Computed properties of RbTl3Ta2S2Br10 (Pmm2)

RbTl3Ta2S2Br10 was modelled from Cs2TaSBr5 (I4mm; itself a constructed crystal) by replacing Cs by Tl, then replacing 25% of the Tl by Rb in an ordered pattern.

We optimised the atoms and lattice with plane-wave r2SCAN in VASP, keeping the symmetry. We then ran the hybrid HSE06 (VASP) on the result. For comparison we relaxed it with PBEsol (GPAW).

Computing times, on virtual CPUs of a shared AMD EPYC server
Method | k-points | One run
r2SCAN (VASP) | 3×3×2 | not given
r2SCAN (GPAW) | 3×3×2 | 18 min on 8 CPUs
PBEsol (GPAW) | 3×3×2 | 3.3 min on 4 CPUs
TPSS (VASP) | 3×3×2 | not given
HSE06 (VASP) | 2×2×1 | not given
DD-r2SCANH (VASP) | 2×2×1 | not given
One run is the wall time to compute the 18-atom cell from scratch, at fixed geometry with those k-points, plus any analysis of its bands, orbitals and charges, which differs between methods. One run of DD-r2SCANH (VASP) leaves out the run for its permittivity.

A machine-learned potential finds that this structure, once disturbed, distorts and gains at least 11 meV per atom. Spin-orbit coupling is left out of the properties listed below, though the crystal holds Tl. The formation energy's elemental references include the Br2 molecule and the S8 molecule.

Method | Band gap (eV) | Formation energy (eV/atom) | Volume per atom (Å³) | Harmonic-mean electron mass (m_e)
r2SCAN | 1.92 | −1.265 | 31.38 | 1.120
HSE06 | 2.63 | n/a | n/a | n/a
PBEsol | 1.44 | −1.086 | 29.64 | 0.911

In r2SCAN the gap is nearly direct in this ordered cell; the valence edge is mainly Br p; the conduction edge is mainly Ta d.

At 0 K, the machine-learned potential PET-MAD-S 1.6 finds it unstable, with imaginary vibration at the zone centre (down to 30i cm⁻¹).

The crystal is orthorhombic (Pmm2). Its primitive cell in POSCAR format:
RbTl3Ta2S2Br10
1.0
0 7.2632 0
7.27 0 0
0 0 -10.6984
S Br Rb Tl Ta
2 10 1 3 2
Direct
0 0 0.9796
0.5 0.5 0.4834
0 0 0.5131
0.5 0.5 0.0158
0.2464 0.2473 0.7455
0.7477 0.746 0.2502
0.2464 0.7527 0.7455
0.7477 0.254 0.2502
0.2523 0.254 0.2502
0.7536 0.7527 0.7455
0.7536 0.2473 0.7455
0.2523 0.746 0.2502
0.5 0 0.0005
0 0.5 0.5037
0 0.5 0.008
0.5 0 0.5046
0 0 0.7742
0.5 0.5 0.2781